Relaxed structures: Pnma CaSc2O4(001) on Pa-3 MgSe2(100)

3 cells of CaSc2O4(001) on 2 of MgSe2(100), with [100] along [011]; the film is strained by −3.3% and −3.3% in the plane and +2.1% along its normal. The learned potential PET-MAD placed the film on the substrate, for up to three pairs of terminations. DFT then relaxed up to 6 Å on each side of the interface, with the rest of the substrate held and the rest of the film rigid, and the same atoms of each slab alone.

The interface (24 Ca, 24 Mg, 96 O, 48 Sc and 48 Se atoms), relaxed in r2SCAN+rVV10:
240
Lattice="6.4411 6.4411 0 -6.4411 6.4411 0 0 0 56" pbc="T T F"
Se -2.513 4.031 7.449
Se 3.928 4.031 7.449
Se -0.71 0.814 7.453
Se -0.71 7.255 7.453
Mg -0.119 3.251 8.38
Mg -3.104 6.468 8.379
Mg 3.337 6.468 8.379
Mg -0.119 9.692 8.38
Se 2.534 2.607 8.77
Se -5.755 5.831 8.773
Se 0.686 5.831 8.773
Se 2.534 9.049 8.77
Se -0.709 2.509 10.804
Se -2.512 5.727 10.805
Se 3.929 5.727 10.805
Se -0.709 8.95 10.804
Mg 3.185 3.2 11.396
Mg -6.407 6.424 11.399
Mg 0.034 6.424 11.399
Mg 3.185 9.642 11.396
Se 0.686 3.907 12.124
Se -3.907 7.127 12.124
Se 2.534 7.127 12.124
Se 0.686 10.348 12.124
Se -0.686 0.686 13.972
Se -2.534 3.907 13.972
Se 3.907 3.907 13.972
Se -0.686 7.127 13.972
Mg 0 3.22 14.659
Mg -3.22 6.441 14.659
Mg 3.22 6.441 14.659
Mg 0 9.662 14.659
Se 2.534 2.534 15.345
Se -5.755 5.755 15.345
Se 0.686 5.755 15.345
Se 2.534 8.976 15.345
Se -0.686 2.534 17.193
Se -2.534 5.755 17.193
Se 3.907 5.755 17.193
Se -0.686 8.976 17.193
Mg 0 0 17.879
Mg -3.22 3.22 17.879
Mg 3.22 3.22 17.879
Mg 0 6.441 17.879
Se 0.686 3.907 18.565
Se -3.907 7.127 18.565
Se 2.534 7.127 18.565
Se 0.686 10.348 18.565
Se -2.509 3.916 20.38
Se -0.628 7.077 20.439
Se 5.715 7.112 20.417
Se -2.545 10.329 20.459
Mg 3.132 6.367 20.989
Mg 0.103 3.248 21.112
Mg -3.165 6.481 21.136
Mg -0.066 9.587 21.114
Se 2.522 8.926 21.656
Se 0.705 12.107 21.65
Se -3.836 8.967 21.923
Se 0.693 5.777 21.964
Se -0.664 2.674 23.544
Se -2.55 5.8 23.774
Se -0.718 8.91 23.765
Mg 0.042 0.191 23.919
Mg -3.17 3.294 23.983
Se 4.259 5.725 24.853
Mg -0.082 6.502 24.9
Se -4.144 7.115 24.938
Se 0.753 3.957 25.013
Mg -3.108 9.536 24.986
Se 2.599 7.473 25.059
Se 0.745 10.294 25.063
O -0.295 6.992 26.825
O -2.468 9.241 26.868
O 1.903 4.91 27.057
O 1.049 1.907 27.585
O -1.13 4.041 27.58
Ca 1.252 8.543 27.638
Ca -0.908 10.721 27.627
O -3.213 6.189 27.668
Ca 3.391 6.412 27.715
Sc -1.871 7.607 27.993
Sc 2.404 3.299 28.11
Sc 0.257 5.418 28.058
Sc -0.802 2.203 28.19
Sc -2.949 4.344 28.242
Sc -5.085 6.494 28.165
O 5.646 6.5 28.321
O 3.483 8.649 28.383
O 1.347 10.788 28.352
O 1.6 6.787 29.149
O -0.544 8.917 29.087
O 3.786 4.642 29.173
O -1.124 6.188 29.549
O 1.002 4.025 29.593
O -3.264 8.335 29.558
O -0.89 2.113 30.211
O -3.03 4.273 30.246
O -5.187 6.421 30.198
Sc 0.164 7.478 30.524
Sc -1.973 9.627 30.535
Sc 2.309 5.331 30.554
Sc 5.616 6.476 30.557
Sc 3.467 8.627 30.577
Sc 1.33 10.788 30.579
Ca -2.951 6.507 31.04
Ca 1.327 2.188 31.073
Ca -0.817 4.345 31.075
O 3.689 6.701 31.302
O 1.535 8.854 31.294
O -0.597 10.995 31.299
O 3.002 3.863 31.786
O 0.846 6.021 31.787
O -1.295 8.161 31.78
O -0.239 0.63 32.518
O -2.386 2.777 32.518
O -4.533 4.924 32.518
O 0.454 3.463 32.987
O -1.693 5.61 32.987
O -3.84 7.757 32.987
Ca 4.526 5.396 33.209
Ca 2.379 7.543 33.209
Ca 0.232 9.69 33.209
Sc 2.407 3.269 33.716
Sc 0.259 5.416 33.716
Sc -1.888 7.563 33.716
Sc -0.907 2.111 33.765
Sc -3.054 4.258 33.765
Sc -5.201 6.405 33.765
O 2.322 5.339 34.108
O 0.175 7.486 34.108
O -1.972 9.633 34.108
O 4.206 7.211 34.733
O 2.059 9.358 34.733
O -0.088 11.505 34.733
O 0.482 1.352 35.207
O -1.665 3.499 35.207
O -3.812 5.646 35.207
O 2.365 3.224 35.833
O 0.218 5.372 35.833
O -1.929 7.519 35.833
Sc 2.28 5.295 36.226
Sc 5.595 6.453 36.176
Sc 0.133 7.442 36.226
Sc 3.448 8.6 36.176
Sc -2.014 9.589 36.226
Sc 1.3 10.747 36.176
Ca 0.161 3.167 36.732
Ca -1.986 5.314 36.732
Ca -4.133 7.461 36.732
O 4.233 5.101 36.954
O 2.086 7.248 36.954
O -0.061 9.395 36.954
O 4.925 7.934 37.421
O 2.778 10.081 37.421
O 0.631 12.228 37.421
O 1.704 4.712 38.185
O -0.443 6.859 38.185
O -2.59 9.006 38.185
O 1.012 1.88 38.654
O -1.135 4.027 38.654
O -3.282 6.174 38.654
Ca 3.381 6.388 38.876
Ca 1.234 8.535 38.876
Ca -0.913 10.682 38.876
Sc -0.94 2.074 39.381
Sc 2.373 3.233 39.432
Sc -3.087 4.221 39.381
Sc 0.226 5.38 39.432
Sc -5.234 6.367 39.381
Sc -1.921 7.527 39.432
O 5.585 6.445 39.774
O 3.438 8.592 39.774
O 1.291 10.739 39.774
O 3.701 4.573 40.399
O 1.554 6.72 40.399
O -0.593 8.867 40.399
O 0.987 3.992 40.875
O -1.16 6.139 40.875
O -3.307 8.286 40.875
O -0.898 2.119 41.499
O -3.045 4.266 41.499
O -5.192 6.413 41.499
Sc 2.313 5.333 41.843
Sc 0.166 7.48 41.843
Sc -1.981 9.627 41.843
Sc 5.628 6.489 41.892
Sc 3.481 8.636 41.892
Sc 1.334 10.783 41.892
Ca 1.304 2.177 42.399
Ca -0.843 4.324 42.399
Ca -2.99 6.471 42.399
O 3.675 6.684 42.619
O 1.528 8.831 42.619
O -0.619 10.978 42.619
O 2.983 3.853 43.09
O 0.836 6 43.09
O -1.311 8.147 43.09
O -0.23 0.636 43.813
O -2.377 2.783 43.813
O -4.524 4.93 43.813
O 0.477 3.493 44.279
O -1.67 5.64 44.279
O -3.817 7.787 44.279
Ca 4.568 5.435 44.561
Ca 2.421 7.582 44.561
Ca 0.274 9.729 44.561
Sc 2.397 3.265 45.034
Sc 0.25 5.412 45.034
Sc -1.897 7.559 45.034
Sc -0.907 2.105 45.059
Sc -3.054 4.252 45.059
Sc -5.202 6.399 45.059
O 2.328 5.344 45.396
O 0.181 7.491 45.396
O -1.966 9.638 45.396
O 4.241 7.253 46.063
O 2.094 9.4 46.063
O -0.053 11.547 46.063
O 0.628 1.493 46.378
O -1.519 3.64 46.378
O -3.666 5.787 46.378
O 2.492 3.357 47.368
O 0.345 5.504 47.368
Sc 2.528 5.545 47.408
O -1.802 7.651 47.368
Sc 0.381 7.692 47.408
Sc -1.766 9.839 47.408
Sc 5.712 6.578 47.659
Sc 3.565 8.725 47.659
Sc 1.418 10.872 47.659
Ca 0.236 3.246 47.803
Ca -1.911 5.393 47.803
Ca -4.058 7.54 47.803
O 4.318 5.189 48.143
O 2.171 7.337 48.143
O 0.024 9.484 48.143
O -1.197 1.817 48.585
O -3.344 3.964 48.585
O -5.491 6.111 48.585

The strained slab of Pnma CaSc2O4(001) alone (24 Ca, 96 O and 48 Sc atoms), relaxed in r2SCAN+rVV10:
168
Lattice="6.4411 6.4411 0 -6.4411 6.4411 0 0 0 35.84" pbc="T T F"
O 2.001 5.019 7.138
O -0.146 7.166 7.138
O -2.293 9.313 7.138
O 1.079 1.951 7.586
O -1.068 4.098 7.585
O -3.215 6.245 7.585
Ca 3.426 6.444 7.91
Ca 1.279 8.591 7.91
Ca -0.868 10.738 7.91
Sc 2.471 3.342 8.076
Sc 0.324 5.489 8.075
Sc -1.823 7.636 8.075
Sc -0.724 2.295 8.303
Sc -2.87 4.443 8.303
Sc -5.018 6.589 8.303
O 5.688 6.559 8.363
O 3.54 8.706 8.364
O 1.393 10.853 8.364
O 3.826 4.697 9.334
O 1.679 6.844 9.334
O -0.468 8.992 9.335
O 1.008 4.027 9.659
O -1.139 6.173 9.659
O -3.286 8.32 9.659
O -0.9 2.119 10.322
O -3.047 4.266 10.323
O -5.195 6.413 10.323
Sc 2.299 5.317 10.665
Sc 5.609 6.482 10.694
Sc 0.152 7.464 10.664
Sc 3.462 8.628 10.693
Sc -1.995 9.611 10.665
Sc 1.315 10.775 10.692
Ca 1.335 2.206 11.169
Ca -0.813 4.353 11.17
Ca -2.96 6.499 11.17
O 3.686 6.706 11.433
O 1.539 8.852 11.433
O -0.608 11 11.433
O 2.984 3.855 11.909
O 0.837 6.002 11.909
O -1.31 8.149 11.909
O -0.252 0.622 12.635
O -2.399 2.768 12.635
O -4.546 4.915 12.635
O 0.441 3.454 13.104
O -1.706 5.601 13.104
O -3.853 7.748 13.104
Ca 4.513 5.387 13.326
Ca 2.366 7.534 13.326
Ca 0.219 9.681 13.326
Sc 2.393 3.26 13.833
Sc 0.246 5.407 13.833
Sc -1.901 7.555 13.833
Sc -0.92 2.102 13.882
Sc -3.067 4.249 13.882
Sc -5.214 6.396 13.882
O 2.309 5.33 14.225
O 0.162 7.478 14.225
O -1.985 9.624 14.225
O 4.193 7.202 14.849
O 2.046 9.349 14.849
O -0.101 11.496 14.849
O 0.469 1.343 15.324
O -1.678 3.49 15.324
O -3.826 5.637 15.324
O 2.352 3.216 15.95
O 0.205 5.363 15.95
O -1.942 7.51 15.95
Sc 2.267 5.287 16.343
Sc 5.582 6.444 16.293
Sc 0.12 7.434 16.343
Sc 3.434 8.591 16.293
Sc -2.027 9.581 16.343
Sc 1.287 10.738 16.293
Ca 0.148 3.158 16.849
Ca -1.999 5.305 16.849
Ca -4.146 7.452 16.849
O 4.22 5.092 17.071
O 2.072 7.239 17.071
O -0.074 9.386 17.071
O 4.912 7.925 17.538
O 2.765 10.072 17.538
O 0.618 12.219 17.538
O 1.69 4.703 18.302
O -0.456 6.85 18.302
O -2.604 8.997 18.302
O 0.999 1.871 18.771
O -1.148 4.018 18.771
O -3.295 6.165 18.771
Ca 3.368 6.379 18.992
Ca 1.221 8.526 18.992
Ca -0.926 10.673 18.992
Sc -0.953 2.065 19.498
Sc 2.36 3.224 19.548
Sc -3.1 4.212 19.498
Sc 0.213 5.371 19.548
Sc -5.247 6.359 19.498
Sc -1.934 7.518 19.548
O 5.572 6.436 19.891
O 3.425 8.583 19.891
O 1.278 10.73 19.891
O 3.688 4.564 20.516
O 1.541 6.711 20.516
O -0.606 8.858 20.516
O 0.974 3.983 20.992
O -1.173 6.13 20.992
O -3.32 8.277 20.992
O -0.911 2.11 21.616
O -3.058 4.257 21.616
O -5.205 6.404 21.616
Sc 2.3 5.324 21.959
Sc 5.615 6.48 22.009
Sc 0.153 7.471 21.959
Sc 3.468 8.627 22.009
Sc -1.994 9.618 21.959
Sc 1.321 10.774 22.009
Ca 1.291 2.168 22.516
Ca -0.856 4.315 22.516
Ca -3.003 6.462 22.516
O 3.662 6.675 22.736
O 1.515 8.822 22.736
O -0.632 10.969 22.736
O 2.97 3.844 23.207
O 0.823 5.991 23.207
O -1.324 8.138 23.207
O -0.243 0.627 23.93
O -2.39 2.775 23.93
O -4.537 4.922 23.93
O 0.464 3.484 24.396
O -1.683 5.631 24.396
O -3.83 7.778 24.396
Ca 4.555 5.426 24.678
Ca 2.408 7.573 24.678
Ca 0.261 9.72 24.678
Sc -0.921 2.096 25.175
Sc 2.384 3.256 25.151
Sc -3.067 4.243 25.175
Sc 0.237 5.403 25.151
Sc -5.215 6.39 25.175
Sc -1.91 7.55 25.151
O 2.315 5.335 25.513
O 0.168 7.482 25.513
O -1.979 9.629 25.513
O 4.228 7.245 26.179
O 2.081 9.392 26.179
O -0.066 11.539 26.179
O 0.615 1.484 26.495
O -1.532 3.631 26.495
O -3.679 5.778 26.495
O 2.479 3.349 27.485
O 0.331 5.495 27.485
Sc 2.515 5.536 27.524
O -1.815 7.643 27.485
Sc 0.368 7.683 27.524
Sc -1.779 9.83 27.524
Sc 5.699 6.57 27.776
Sc 3.552 8.716 27.776
Sc 1.405 10.864 27.776
Ca 0.223 3.237 27.92
Ca -1.924 5.384 27.92
Ca -4.071 7.531 27.92
O 4.305 5.181 28.26
O 2.158 7.328 28.26
O 0.011 9.475 28.26
O -1.21 1.808 28.701
O -3.357 3.955 28.701
O -5.504 6.102 28.701
